Relaxed surfaces of Ir3Si2 (P-3m1)

Miller indices refer to the conventional cell with roughly a = 4.0 Å, c = 5.2 Å. A slab's termination, or an adsorbate's site, needn't be the most stable one. Unless it was free, the lattice is the bulk crystal's, which may come from another functional.

A (11-20) slab (15 Ir and 10 Si atoms), relaxed in RPBE:
25
Lattice="5.229 0 0 0 6.9588 0 0 0 22.3553" pbc="T T F"
Si 4.169 1.216 7.131
Si 1.06 5.743 7.131
Ir 1.642 1.091 7.194
Ir 3.587 5.868 7.194
Ir 0 3.479 7.3
Ir 0 0 9.239
Si 1.067 2.33 9.153
Ir 3.477 2.294 9.187
Si 4.162 4.629 9.153
Ir 1.752 4.665 9.187
Si 4.145 1.148 11.178
Ir 1.716 1.171 11.178
Ir 0 3.479 11.178
Si 1.084 5.811 11.178
Ir 3.513 5.788 11.178
Ir 0 0 13.116
Si 1.067 2.33 13.202
Ir 3.477 2.294 13.168
Si 4.162 4.629 13.202
Ir 1.752 4.665 13.168
Ir 0 3.479 15.056
Ir 1.642 1.091 15.161
Si 4.169 1.216 15.224
Si 1.06 5.743 15.224
Ir 3.587 5.868 15.161

A (11-20) slab with OH added as an adsorbate (1 H, 30 Ir, 1 O and 20 Si atoms), relaxed in RPBE with the first 30 atoms held:
52
Lattice="5.229 6.9588 0 -5.229 6.9588 0 0 0 22.3553" pbc="T T F"
Si -4.169 5.743 5.881
Si 1.06 5.743 5.881
Ir -1.642 5.868 5.944
Ir 3.587 5.868 5.944
Ir -3.587 8.05 5.944
Ir 1.642 8.05 5.944
Si -1.06 8.174 5.881
Si 4.169 8.174 5.881
Ir 0 3.479 6.05
Ir 0 10.438 6.05
Si 1.067 2.33 7.903
Si -1.067 4.629 7.903
Ir -3.477 4.665 7.937
Ir 1.752 4.665 7.937
Ir -1.752 9.253 7.937
Si 1.067 9.288 7.903
Ir 3.477 9.253 7.937
Si -1.067 11.588 7.903
Ir 0 0 7.989
Ir 0 6.959 7.989
Ir 0 3.479 9.928
Si -4.145 5.811 9.928
Ir -1.716 5.788 9.928
Si 1.084 5.811 9.928
Ir 3.513 5.788 9.928
Ir -3.513 8.129 9.928
Si -1.084 8.106 9.928
Ir 1.716 8.129 9.928
Si 4.145 8.106 9.928
Ir 0 10.438 9.928
Si 1.089 2.348 11.935
Si -1.069 4.646 11.947
Ir -3.481 4.676 11.917
Ir 1.776 4.665 11.92
Ir 0.001 6.938 11.855
Ir 5.211 6.958 11.855
Si 1.059 9.302 11.933
Ir 3.473 9.27 11.914
Ir -1.719 9.24 11.977
Si -1.05 11.594 11.97
Ir 0.011 3.497 13.791
Ir 0.097 10.505 13.821
Ir -1.656 5.892 13.921
Ir 3.566 5.89 13.914
Ir -3.695 8.048 13.905
Ir 1.608 8.052 13.875
Si -4.145 5.726 14.009
Si 1.055 5.739 13.968
Si 4.121 8.195 13.974
Si -1.122 8.175 14.058
O -1.153 9.258 15.457
H -0.542 8.982 16.167

A (11-20) slab with OH added as an adsorbate (1 H, 30 Ir, 1 O and 20 Si atoms), relaxed in RPBE with the first 30 atoms held:
52
Lattice="5.229 6.9588 0 -5.229 6.9588 0 0 0 22.3553" pbc="T T F"
Si -4.169 5.743 5.881
Si 1.06 5.743 5.881
Ir -1.642 5.868 5.944
Ir 3.587 5.868 5.944
Ir -3.587 8.05 5.944
Ir 1.642 8.05 5.944
Si -1.06 8.174 5.881
Si 4.169 8.174 5.881
Ir 0 3.479 6.05
Ir 0 10.438 6.05
Si 1.067 2.33 7.903
Si -1.067 4.629 7.903
Ir -3.477 4.665 7.937
Ir 1.752 4.665 7.937
Ir -1.752 9.253 7.937
Si 1.067 9.288 7.903
Ir 3.477 9.253 7.937
Si -1.067 11.588 7.903
Ir 0 0 7.989
Ir 0 6.959 7.989
Ir 0 3.479 9.928
Si -4.145 5.811 9.928
Ir -1.716 5.788 9.928
Si 1.084 5.811 9.928
Ir 3.513 5.788 9.928
Ir -3.513 8.129 9.928
Si -1.084 8.106 9.928
Ir 1.716 8.129 9.928
Si 4.145 8.106 9.928
Ir 0 10.438 9.928
Ir -1.724 2.306 11.921
Ir 1.737 4.63 11.925
Ir -3.463 4.651 11.902
Ir -0.021 6.95 11.896
Ir -5.218 6.956 11.862
Ir -1.759 9.244 11.919
Si -1.076 11.578 11.941
Si 1.039 2.323 11.982
Si -1.055 4.657 11.96
Si 1.079 9.278 11.961
Ir 0.006 10.455 13.799
Ir -0.032 3.576 13.88
Ir 3.653 5.86 13.919
Ir -3.553 8.04 13.903
Ir 1.712 8.064 13.903
Si -4.103 5.727 13.961
Si 1.191 5.763 13.971
Ir -1.594 5.853 14.008
Si -1.004 8.173 13.976
Si 4.239 8.173 13.953
H -2.248 3.685 15.387
O -1.445 4.242 15.449

A (11-20) slab with OH added as an adsorbate (1 H, 30 Ir, 1 O and 20 Si atoms), relaxed in RPBE with the first 30 atoms held:
52
Lattice="5.229 6.9588 0 -5.229 6.9588 0 0 0 22.3553" pbc="T T F"
Si -4.169 5.743 5.881
Si 1.06 5.743 5.881
Ir -1.642 5.868 5.944
Ir 3.587 5.868 5.944
Ir -3.587 8.05 5.944
Ir 1.642 8.05 5.944
Si -1.06 8.174 5.881
Si 4.169 8.174 5.881
Ir 0 3.479 6.05
Ir 0 10.438 6.05
Si 1.067 2.33 7.903
Si -1.067 4.629 7.903
Ir -3.477 4.665 7.937
Ir 1.752 4.665 7.937
Ir -1.752 9.253 7.937
Si 1.067 9.288 7.903
Ir 3.477 9.253 7.937
Si -1.067 11.588 7.903
Ir 0 0 7.989
Ir 0 6.959 7.989
Ir 0 3.479 9.928
Si -4.145 5.811 9.928
Ir -1.716 5.788 9.928
Si 1.084 5.811 9.928
Ir 3.513 5.788 9.928
Ir -3.513 8.129 9.928
Si -1.084 8.106 9.928
Ir 1.716 8.129 9.928
Si 4.145 8.106 9.928
Ir 0 10.438 9.928
Si 1.085 2.34 11.946
Ir -3.471 4.665 11.913
Ir 1.778 4.686 11.925
Ir 5.194 6.926 11.902
Ir -0.006 6.962 11.86
Ir -1.739 9.275 11.923
Si 1.065 9.296 11.927
Ir 3.472 9.251 11.909
Si -1.061 4.627 11.951
Si -1.05 11.616 12.012
Ir 0.005 3.463 13.789
Ir 0.053 10.417 13.822
Si 0.998 5.752 13.949
Ir -1.633 5.873 13.912
Ir -3.599 8.048 13.902
Ir 1.64 8.057 13.876
Si 4.176 8.121 13.931
Si -4.128 5.727 13.976
Si -1.082 8.186 13.979
Ir 3.562 5.809 14.082
O 3.398 5.358 16.02
H -1.171 11.632 16.237

A (11-20) slab with O2H added as an adsorbate (1 H, 30 Ir, 2 O and 20 Si atoms), relaxed in RPBE with the first 30 atoms held:
53
Lattice="5.229 6.9588 0 -5.229 6.9588 0 0 0 22.3553" pbc="T T F"
Si -4.169 5.743 5.881
Si 1.06 5.743 5.881
Ir -1.642 5.868 5.944
Ir 3.587 5.868 5.944
Ir -3.587 8.05 5.944
Ir 1.642 8.05 5.944
Si -1.06 8.174 5.881
Si 4.169 8.174 5.881
Ir 0 3.479 6.05
Ir 0 10.438 6.05
Si 1.067 2.33 7.903
Si -1.067 4.629 7.903
Ir -3.477 4.665 7.937
Ir 1.752 4.665 7.937
Ir -1.752 9.253 7.937
Si 1.067 9.288 7.903
Ir 3.477 9.253 7.937
Si -1.067 11.588 7.903
Ir 0 0 7.989
Ir 0 6.959 7.989
Ir 0 3.479 9.928
Si -4.145 5.811 9.928
Ir -1.716 5.788 9.928
Si 1.084 5.811 9.928
Ir 3.513 5.788 9.928
Ir -3.513 8.129 9.928
Si -1.084 8.106 9.928
Ir 1.716 8.129 9.928
Si 4.145 8.106 9.928
Ir 0 10.438 9.928
Si -1.055 4.611 11.941
Ir -3.469 4.65 11.919
Ir -5.212 6.956 11.86
Ir 0.003 6.983 11.853
Ir 3.485 9.242 11.919
Ir -1.775 9.254 11.918
Si 1.071 9.277 11.944
Si -1.091 11.573 11.937
Si 1.051 2.32 11.969
Ir 1.715 4.679 11.971
Ir -0.075 3.401 13.831
Ir -0.011 10.423 13.791
Ir -1.595 5.879 13.879
Ir 3.676 5.865 13.905
Ir -3.562 8.023 13.918
Ir 1.656 8.039 13.918
Si -4.134 5.725 13.974
Si 1.071 5.768 14.038
Si -1.062 8.192 13.975
Si 4.148 8.186 14.005
O 1.193 4.538 15.36
H -0.356 5.219 16.32
O 0.515 4.9 16.66

A (11-20) slab with O2H added as an adsorbate (1 H, 30 Ir, 2 O and 20 Si atoms), relaxed in RPBE with the first 30 atoms held:
53
Lattice="5.229 6.9588 0 -5.229 6.9588 0 0 0 22.3553" pbc="T T F"
Si -4.169 5.743 5.881
Si 1.06 5.743 5.881
Ir -1.642 5.868 5.944
Ir 3.587 5.868 5.944
Ir -3.587 8.05 5.944
Ir 1.642 8.05 5.944
Si -1.06 8.174 5.881
Si 4.169 8.174 5.881
Ir 0 3.479 6.05
Ir 0 10.438 6.05
Si 1.067 2.33 7.903
Si -1.067 4.629 7.903
Ir -3.477 4.665 7.937
Ir 1.752 4.665 7.937
Ir -1.752 9.253 7.937
Si 1.067 9.288 7.903
Ir 3.477 9.253 7.937
Si -1.067 11.588 7.903
Ir 0 0 7.989
Ir 0 6.959 7.989
Ir 0 3.479 9.928
Si -4.145 5.811 9.928
Ir -1.716 5.788 9.928
Si 1.084 5.811 9.928
Ir 3.513 5.788 9.928
Ir -3.513 8.129 9.928
Si -1.084 8.106 9.928
Ir 1.716 8.129 9.928
Si 4.145 8.106 9.928
Ir 0 10.438 9.928
Ir -0.007 6.972 11.841
Si 1.09 2.339 11.944
Si -1.06 4.623 11.943
Ir -3.474 4.668 11.931
Ir -5.222 6.963 11.886
Ir -1.749 9.266 11.918
Si 1.049 9.295 11.933
Ir 3.449 9.253 11.899
Ir 1.739 4.698 11.971
Si -1.069 11.606 11.968
Ir -0.031 3.398 13.784
Ir 0.01 10.405 13.807
Ir -1.573 5.851 13.92
Ir -3.525 8.043 13.9
Ir 1.633 8.005 13.869
Si 4.144 8.182 13.95
Si -4.168 5.753 13.972
Ir 3.675 5.88 13.953
Si -1.043 8.168 13.972
Si 1.017 5.699 14.092
O 2.099 5.037 15.404
O 1.987 5.787 16.735
H 2.121 5.016 17.322
